Relaxed surfaces of SrTiO3 (Pm-3m)

Miller indices refer to the conventional cell with roughly a = 3.9 Å. A slab's termination, or an adsorbate's site, needn't be the most stable one. Unless it was free, the lattice is the bulk crystal's, which may come from another functional.

A (100) slab with Sr2TiO2 beyond the crystal's formula (O8Sr4Ti3, net moment 1 μB), relaxed in r2SCAN+rVV10:
15
Lattice="3.897 0 0 0 3.897 0 0 0 27.0911" pbc="T T F"
Sr 0 0 7.765
O 1.949 0 9.444
O 0 1.949 9.444
Ti 1.949 1.949 9.651
O 1.949 1.949 11.541
Sr 0 0 11.655
O 1.949 0 13.546
O 0 1.949 13.546
Ti 1.949 1.949 13.546
Sr 0 0 15.436
O 1.949 1.949 15.55
Ti 1.949 1.949 17.441
O 1.949 0 17.647
O 0 1.949 17.647
Sr 0 0 19.326

A (100) slab with Ti2O8 beyond the crystal's formula (O20Sr4Ti6), relaxed in r2SCAN+rVV10:
30
Lattice="3.897 0 0 0 7.7941 0 0 0 30.9881" pbc="T T F"
O 1.949 1.024 8.719
O 1.949 2.023 9.44
O 1.949 0.041 11.636
Ti 1.949 1.879 11.626
O 0 1.982 11.637
O 1.949 3.944 11.637
O 0 5.887 11.609
Ti 1.949 5.783 11.711
O 1.949 1.962 13.544
Sr 0 3.874 13.478
O 1.949 5.858 13.54
Sr 0 7.776 13.481
O 1.949 0 15.494
O 0 1.949 15.501
Ti 1.949 1.949 15.456
O 1.949 3.897 15.494
O 0 5.845 15.488
Ti 1.949 5.845 15.532
O 1.949 1.936 17.448
O 1.949 5.832 17.444
Sr 0 0.018 17.507
Sr 0 3.92 17.51
Ti 1.949 2.011 19.277
O 0 1.907 19.38
O 1.949 3.85 19.351
O 0 5.812 19.351
Ti 1.949 5.915 19.362
O 1.949 7.753 19.352
O 1.949 5.771 21.548
O 1.949 6.77 22.269

A (100) slab with Ti2O8 beyond the crystal's formula (O20Sr4Ti6, net moment 4 μB), relaxed in r2SCAN+rVV10:
30
Lattice="3.897 0 0 0 7.7941 0 0 0 30.9881" pbc="T T F"
O 1.949 0.976 8.518
O 1.949 1.953 9.226
O 1.949 0.05 11.615
O 0 1.992 11.638
O 1.949 3.948 11.62
O 0 5.894 11.609
Ti 1.949 1.889 11.686
Ti 1.949 5.786 11.704
O 1.949 1.96 13.544
Sr 0 3.88 13.456
O 1.949 5.859 13.541
Sr 0 7.781 13.453
O 1.949 0 15.494
O 0 1.948 15.497
Ti 1.949 1.948 15.486
O 1.949 3.897 15.494
O 0 5.846 15.491
Ti 1.949 5.846 15.502
O 1.949 1.935 17.447
O 1.949 5.834 17.444
Sr 0 0.013 17.535
Sr 0 3.914 17.532
Ti 1.949 2.008 19.284
Ti 1.949 5.905 19.302
O 0 1.9 19.379
O 1.949 3.846 19.368
O 0 5.802 19.351
O 1.949 7.744 19.374
O 1.949 5.841 21.762
O 1.949 6.818 22.47
